Relaxed structures from a DFT study of an O vacancy near the interface of amorphous Al2O3 on amorphous InGaZnO4

They can include metastable forms and reference structures, such as a clean host or a free molecule. Learned potentials proposed many of the starting structures, and made any amorphous part.

A periodic cell (Al104Ga40In40O315Zn40), relaxed in HSE06:
539
Lattice="11 11 0 -11 11 0 0 0 25.6374" pbc="T T T"
O -3.422 9.47 0.216
O 0.261 9.911 0.199
O 0.286 20.92 0.237
Ga -2.669 3.729 0.279
O 7.599 9.477 0.306
Ga -2.69 14.744 0.314
In 2.561 3.948 0.47
O 5.613 7.153 0.461
In 2.601 14.97 0.487
O -5.28 7.195 0.641
Zn -4.102 11.223 0.649
Zn 6.921 11.247 0.694
Zn -7.456 11.554 0.669
Zn 3.554 11.57 0.673
In 3.56 7.535 1.04
In -1.596 9.074 1.045
Ga -5.296 5.316 1.083
O -2.021 5.311 1.067
In -0.052 6.136 1.139
In -7.4 7.527 1.066
O 1.407 7.718 1.064
Ga -5.343 16.301 1.066
O -2.018 16.322 1.071
O 1.417 18.715 1.127
In -1.552 20.088 1.073
O -5.153 14.238 1.171
O 5.856 14.256 1.205
In -0.031 17.137 1.153
O 3.807 5.406 1.271
O 3.85 16.409 1.293
O -1.912 2.677 1.62
Zn -0.01 2.895 1.619
O -7.643 9.822 1.583
O 3.347 9.809 1.558
O -7.931 13.224 1.627
O 3.061 13.235 1.641
O -1.903 13.677 1.619
Zn 0.009 13.882 1.618
O 0.4 0.97 1.726
O 0.4 11.944 1.716
Zn -9.519 9.646 1.829
Zn 1.464 9.674 1.792
O 0.918 4.483 2.177
O 0.921 15.479 2.189
O -5.182 11.295 2.321
O 5.812 11.302 2.352
O -1.328 7.523 2.51
O -2.185 10.555 2.483
O 8.825 10.572 2.513
O -1.329 18.528 2.525
Ga -5.175 13.114 2.564
Ga 5.824 13.124 2.588
O -4.625 16.605 2.827
O -4.61 5.584 2.873
Zn -2.553 5.785 2.922
Zn -2.556 16.802 2.921
O 4.327 7.715 3.037
O -6.69 7.712 3.073
Ga -0.621 11.286 3.08
Ga 10.39 11.306 3.096
In 4.288 9.891 3.443
Ga -8.141 13.032 3.426
Ga 2.856 13.033 3.438
Zn -2.136 2.861 3.525
O 0.425 9.718 3.472
In -6.719 9.887 3.468
Zn -2.129 13.861 3.526
O 0.421 20.725 3.49
O 1.098 6.731 3.674
O 1.079 17.718 3.713
O -3.821 13.055 3.81
O 7.178 13.057 3.835
Ga -0.235 7.971 3.938
O -6.385 13.676 3.871
O 4.609 13.673 3.896
Ga 1.372 4.886 3.953
Zn -5.986 15.688 3.972
Zn 5.008 15.685 3.996
Ga 1.361 15.876 3.971
Ga -0.241 18.974 3.957
In -3.607 10.916 4.132
O 2.907 11.347 4.097
O -8.088 11.358 4.12
Zn 2.916 7.127 4.244
In 7.396 10.916 4.156
O -1.695 4.556 4.266
In -4.971 7.342 4.292
In 6.022 7.349 4.303
O -1.704 15.564 4.257
Zn 2.899 18.119 4.262
O 1.662 3.021 4.359
O -4.963 9.4 4.411
O 6.033 9.4 4.411
O 1.648 14.009 4.37
O -0.863 1.466 4.498
O -0.873 12.453 4.477
O 3.23 5.193 4.551
O 3.219 16.183 4.572
O -3.1 6.914 5.023
Zn -9.379 10.186 5.03
Zn 1.626 10.178 5.021
O -3.104 17.922 5.021
O -8.02 8.836 5.12
O 2.995 8.835 5.112
O -2.243 10.077 5.503
O 8.757 10.086 5.532
Ga -5.294 13.415 5.503
Ga 5.701 13.408 5.525
O -4.82 15.216 5.511
O 6.175 15.209 5.541
Zn 0.134 2.974 5.666
O -0.365 8.113 5.729
Zn 0.137 13.964 5.682
O -0.369 19.12 5.748
O 0.869 4.927 5.867
O -4.421 11.889 5.937
O 0.859 15.915 5.888
In -2.751 5.018 5.96
O 6.568 11.879 5.955
In -2.755 16.025 5.952
O -5.941 6.845 6.12
O 5.053 6.851 6.126
In 2.795 4.044 6.36
In 2.789 15.044 6.384
In -1.22 11.545 6.482
In 9.786 11.553 6.511
In -2.334 8.238 6.575
O -6.859 13.331 6.577
O 4.131 13.327 6.597
In -2.335 19.245 6.596
Zn 0.29 6.552 6.716
O -10.163 10.747 6.725
O 0.833 10.742 6.715
Zn 0.283 17.547 6.723
In -7.13 8.3 6.93
In 3.871 8.316 6.935
O -1.263 2.615 7.042
O -1.269 13.603 7.027
Zn 2.73 11.948 7.138
Zn -8.258 11.95 7.105
O 1.495 2.55 7.179
O 1.489 13.544 7.197
O -6.842 10.398 7.285
O 4.143 10.409 7.31
Zn -5.363 5.407 7.389
O -1.593 6.315 7.371
Zn -5.37 16.412 7.39
O -1.605 17.312 7.372
O 1.738 7.713 7.607
O 1.739 18.703 7.606
In -4.63 10.822 7.661
In 6.374 10.832 7.692
O -3.561 4.447 7.792
O -3.933 8.822 7.811
O 7.057 8.825 7.823
O -3.575 15.443 7.776
Ga 0.826 9.324 7.921
Ga 0.823 20.314 7.913
O 3.987 4.502 7.994
O 3.992 15.505 8.007
O -2.562 11.429 8.136
O 8.445 11.433 8.168
In -2.92 13.56 8.489
In 8.089 13.569 8.518
O -0.865 9.068 8.64
Ga -6.59 13.73 8.558
Ga 4.415 13.727 8.562
O -0.866 20.054 8.631
O -4.921 12.898 8.655
O 6.084 12.902 8.662
In 0.247 3.026 8.809
In 0.243 14.021 8.828
Zn -2.427 5.519 9.015
O -6.801 8.336 9.023
O 4.198 8.341 9.031
Zn -2.449 16.512 9.011
O -7.665 12.174 9.101
O 3.329 12.183 9.139
Ga -7.111 10.232 9.176
Ga 3.884 10.235 9.205
O -5.089 6.123 9.279
O 5.912 6.118 9.281
O -9.021 9.777 9.345
O 1.971 9.78 9.358
O -0.029 1.094 9.534
O -1.552 3.799 9.639
Zn 2.253 7.601 9.577
In -4.705 8.148 9.646
O -0.03 12.091 9.552
O -1.578 14.782 9.622
Zn 2.261 18.616 9.578
In 6.29 8.146 9.655
O -5.3 10.388 9.775
O 5.696 10.402 9.798
O 1.663 3.907 10.014
In -1.635 10.92 9.963
In 9.368 10.945 10.012
O 1.683 14.905 10.002
Ga -1.016 7.911 10.141
Zn -9.326 11.523 10.135
Ga -1.015 18.907 10.133
O -2.673 7.062 10.222
Zn 1.661 11.507 10.183
O -2.671 18.055 10.222
Ga 4.695 5.303 10.377
O 0.481 6.928 10.382
O -6.497 14.445 10.373
O 4.526 14.443 10.373
Ga 4.699 16.302 10.371
O 0.492 17.937 10.39
Zn -4.868 12.234 10.553
Zn 6.13 12.263 10.575
O -2.915 12.481 10.587
O 8.084 12.517 10.597
O 3.217 6.44 10.765
O 3.215 17.439 10.767
Ga 2.855 3.036 11.199
Ga 2.873 14.02 11.178
O -1.265 9.379 11.301
O -1.249 20.369 11.3
In 1.174 5.329 11.603
In 1.229 16.35 11.59
In -1.801 2.854 11.738
O -8.815 12.418 11.716
O 2.167 12.436 11.744
In -1.834 13.835 11.721
O 5.884 8.493 11.946
O -7.623 9.358 11.877
O 3.372 9.387 11.865
O -5.562 5.938 12.031
O 5.44 5.941 12.031
Zn -3.464 6.267 11.972
Ga -6.777 7.524 11.996
Ga 4.214 7.532 11.988
O -5.113 8.492 11.956
Zn -3.466 17.265 11.967
O -5.73 12.211 12.248
O -0.078 14.727 12.172
O -0.039 3.671 12.261
O 5.238 12.234 12.259
O -2.896 4.511 12.395
Zn -6.014 10.331 12.434
Zn 4.988 10.343 12.425
O -2.881 15.515 12.408
O 2.831 4.28 12.519
O 2.849 15.265 12.497
O -0.875 1.077 12.772
O -0.851 12.151 12.829
Ga 0.948 1.258 13.06
Ga -1.225 8.926 13.096
Ga 0.971 12.31 13.127
Ga -1.206 19.916 13.096
O -2.719 7.744 13.205
O -2.709 18.747 13.199
Zn 4.349 4.909 13.447
O 0.53 8.295 13.421
Ga -8.722 9.102 13.356
Ga 2.275 9.134 13.353
Zn 4.343 15.907 13.442
O 0.543 19.25 13.429
O 3.261 7.37 13.517
O 3.264 18.335 13.529
O 0.533 5.627 13.616
Ga -5.059 13.037 13.708
Ga 5.911 13.047 13.729
O 0.632 16.581 13.669
Ga -4.323 8.428 13.775
Ga 6.682 8.431 13.761
O -3.205 13.197 13.815
O 7.765 13.172 13.79
O -9.474 10.74 13.933
Al -0.006 14.991 13.921
O 1.521 10.774 13.959
O -5.13 14.838 14.01
O 5.867 14.853 14.038
Al -3.246 4.044 14.06
Al 0.068 3.993 14.058
O -4.762 10.178 14.09
O 6.252 10.187 14.067
Al -3.249 15.066 14.075
O 1.018 2.522 14.333
O 1.026 13.644 14.363
Al 0.619 6.984 14.636
O -1.556 9.924 14.577
O 9.493 9.926 14.577
Al 0.669 17.958 14.665
O -1.559 3.796 14.824
In -1.705 12.046 14.802
In 9.307 12.063 14.774
O -1.528 14.895 14.851
O -3.537 5.555 15.049
O -7.91 9.209 15.129
O 3.088 9.233 15.115
O -3.544 16.574 15.057
O -5.277 7.588 15.217
O 5.749 7.603 15.215
O 4.122 5.7 15.349
Al -7.348 7.49 15.343
Al 3.616 7.506 15.34
O -5.677 12.448 15.389
O 5.305 12.44 15.415
O 4.123 16.673 15.367
O -0.825 7.236 15.598
O -0.787 18.215 15.601
O 1.952 6.76 15.707
Al -9.062 10.429 15.68
Al 1.929 10.428 15.706
Al -4.814 10.925 15.691
Al 6.196 10.926 15.671
O 3.071 3.403 15.848
Al -5.178 5.619 15.824
Al -5.183 16.698 15.846
O 1.983 17.748 15.774
O 3.063 14.381 15.913
Al -1.214 8.968 16.041
Al -1.167 19.955 16.026
Al 1.407 2.521 16.085
O 0.654 4.26 16.06
Al 2.438 5.052 16.086
Al -2.376 6.477 16.062
Al 1.373 13.523 16.14
Al -2.345 17.465 16.051
O -3.172 11.288 16.242
O 7.841 11.301 16.214
Al 2.482 16.037 16.153
O 8.2 8.222 16.34
O -8.759 11.996 16.327
O 2.207 11.997 16.35
O -0.471 1.863 16.448
O -2.846 8.226 16.359
O 0.412 9.664 16.376
O -0.497 12.88 16.39
Al -6.408 13.759 16.427
O 0.697 15.257 16.419
O 0.45 20.657 16.394
Al 4.56 13.701 16.502
Al -1.17 3.572 16.649
Al -1.171 14.565 16.689
O -5.478 9.745 16.801
O 5.538 9.747 16.778
O 5.729 15.046 16.81
O -5.259 15.1 16.779
Al -4.528 8.187 16.925
Al 6.517 8.215 16.909
O -2.074 5.131 17.193
O -2.936 13.793 17.235
O 8.098 13.815 17.192
O -2.089 16.129 17.214
O -7.025 7.666 17.307
O 3.924 7.67 17.263
O -4.37 6.352 17.358
O -4.376 17.399 17.382
Al -3.72 4.302 17.617
Al -3.728 15.303 17.63
O 2.669 10.118 17.669
O -8.284 10.158 17.704
Al 7.94 12.179 17.743
O 2.48 5.222 17.838
Al 4.174 9.313 17.825
Al -3.086 12.142 17.787
Al -6.815 9.316 17.856
O -6.704 12.93 17.942
O 2.594 16.216 17.914
O 4.222 12.857 18.015
O 1.533 2.584 18.074
Al 0.932 9.541 18.081
O 1.498 13.514 18.149
Al 0.971 20.579 18.109
Al 2.573 11.987 18.213
Al -8.37 12.055 18.159
Al 2.74 6.876 18.375
Al 2.749 17.885 18.356
O -0.698 3.49 18.494
O -0.734 14.476 18.548
Al 1.115 15.312 18.51
O 1.311 7.907 18.555
O -0.855 9.072 18.569
O 6.51 11.65 18.616
O 1.378 18.941 18.569
O -0.798 20.093 18.611
Al -0.113 1.788 18.659
Al 1.168 4.31 18.665
O -4.291 8.472 18.71
O 6.807 8.533 18.67
O -4.506 11.533 18.658
O -10.131 11.213 18.846
O -1.666 11.81 18.78
O 9.32 11.8 18.772
Al -0.115 12.792 18.791
O 0.088 5.705 18.935
O 0.856 11.15 18.886
O 0.1 16.743 18.869
Al -3.829 6.759 19.129
Al -3.794 17.824 19.129
Al -1.568 5.002 19.223
Al -0.366 7.396 19.234
Al -1.553 16.045 19.212
O -3.561 4.696 19.333
O -2.099 6.785 19.286
O -3.575 15.733 19.335
O -2.059 17.825 19.314
Al -0.307 18.427 19.275
O 4.662 9.613 19.477
Al -5.88 12.504 19.484
O -6.454 9.352 19.638
Al 6.4 10.093 19.557
Al 5.035 12.459 19.558
Al -1.49 10.298 19.679
Al 9.449 10.282 19.678
Al -4.612 9.959 19.791
O 3.435 6.714 19.919
O -7.652 11.878 19.895
O 3.235 11.785 20.032
O 3.458 17.76 19.973
O 1.834 15.259 20.322
O 1.896 4.268 20.372
O -5.061 6.376 20.351
O 0.459 1.931 20.463
O 6.119 6.451 20.494
O 7.928 10.062 20.485
O -2.993 10.164 20.51
O 0.447 12.86 20.538
O -5.029 13.81 20.482
O 5.913 13.798 20.48
Al -6.153 7.765 20.744
Al -10.054 11.205 20.73
O -8.963 9.761 20.849
Al 1.09 11.147 20.751
Al -4.81 15.631 20.815
Al 6.12 15.614 20.786
O 2.074 9.585 20.915
Al -7.261 10.453 20.949
O 5.662 11.332 20.914
O -5.418 11.351 20.889
O -1.249 15.732 20.947
O -1.266 4.657 20.962
Al 2.982 5.548 21.04
O -0.081 7.411 20.992
Al 3.816 10.218 21
Al 2.927 16.463 21.039
O 0.105 18.475 21.003
O -0.501 10.336 21.093
O 10.394 10.416 21.113
O -4.797 8.781 21.449
Al 1.33 3.014 21.475
Al 1.3 14.023 21.466
Al 5.729 7.721 21.639
O 4.354 15.572 21.647
O 4.397 4.623 21.693
Al 1.371 8.14 21.711
Al 0.027 5.725 21.797
Al -4.398 12.661 21.816
Al 6.603 12.674 21.793
Al 0.059 16.784 21.799
Al 1.662 19.168 21.769
O 4.21 8.618 21.924
O -7.384 8.283 22.003
O 1.826 6.404 22.117
Al -3.418 9.623 22.134
Al 7.615 9.546 22.159
O -2.735 13.353 22.247
O 8.246 13.35 22.227
O 1.827 17.284 22.153
O -3.849 4.84 22.306
Al -2.177 4.167 22.401
Al -2.101 15.201 22.404
O -3.789 15.853 22.356
O -10.003 11.466 22.542
O -8.295 13.443 22.497
O 2.662 13.484 22.532
O 0.509 4.029 22.634
O 1.051 11.378 22.566
O 0.406 14.978 22.628
O -7.136 10.933 22.756
O 3.909 10.989 22.809
Al -0.415 10.26 22.88
Al -6.848 14.355 22.896
Al 4.144 14.353 22.914
Al -0.381 21.242 22.894
O -1.966 9.088 23
O -4 11.118 23.008
O -1.878 20.095 23.041
O -1.211 5.923 23.101
O 7.105 11.148 23.051
O 5.596 13.338 23.142
O -5.394 13.377 23.132
O -1.191 16.951 23.101
O 5.289 6.801 23.231
O 0.658 8.803 23.265
Al -8.532 11.848 23.302
Al 2.493 11.867 23.316
O 0.789 19.856 23.28
O -5.96 6.483 23.597
Al -6.844 7.946 23.624
Al 4.185 8.191 23.622
Al -4.43 5.763 23.709
Al -1.712 7.462 23.745
Al -5.646 10.86 23.72
Al 5.411 10.988 23.748
Al -4.342 16.806 23.746
Al 8.62 12.62 23.823
Al -1.665 18.477 23.784
Al -2.309 12.737 23.863
O -1.689 3.528 24.17
O -3.411 7.156 24.181
O -5.62 9.153 24.236
O 9.995 11.535 24.191
O -1.011 11.551 24.164
O -1.691 14.553 24.21
Al 0.082 3.946 24.309
Al 0.102 14.936 24.326
O -3.334 18.163 24.312
O 5.404 9.284 24.362
O 2.83 8.081 24.672
O -6.93 14.524 24.661
O 4.082 14.504 24.679
O 2.855 19.072 24.772
Al 1.02 8.387 24.985
O -8.858 11.551 24.963
O 2.149 11.557 24.978
Al -5.288 13.665 25.014
Al 5.732 13.7 25.05
Al 1.071 19.404 25.017
O -4.317 4.598 25.09
O -4.356 15.638 25.091
O 0.99 5.144 25.208
O -0.751 7.656 25.235
Al -4.434 8.22 25.172
Al 6.596 8.273 25.206
O -5.806 11.829 25.218
O -3.5 12.985 25.179
O 7.512 12.976 25.189
O 1.014 16.125 25.222
O 0.583 2.592 25.328
O 5.221 11.884 25.282
O 0.559 13.57 25.33
O -0.685 18.663 25.251
Al 0.432 0.759 25.49
Al 0.437 11.748 25.481
